Relaxed structures: bilayer SnSeS

The layers stand free in vacuum.

One layer alone (1 S, 1 Se and 1 Sn atoms), relaxed in r2SCAN+rVV10:
3
Lattice="3.7397 0 0 -1.8699 3.2387 0 0 0 25.92" pbc="T T F"
Se 0 0 14.498
Sn 0 2.159 16.093
S 1.87 1.08 17.536
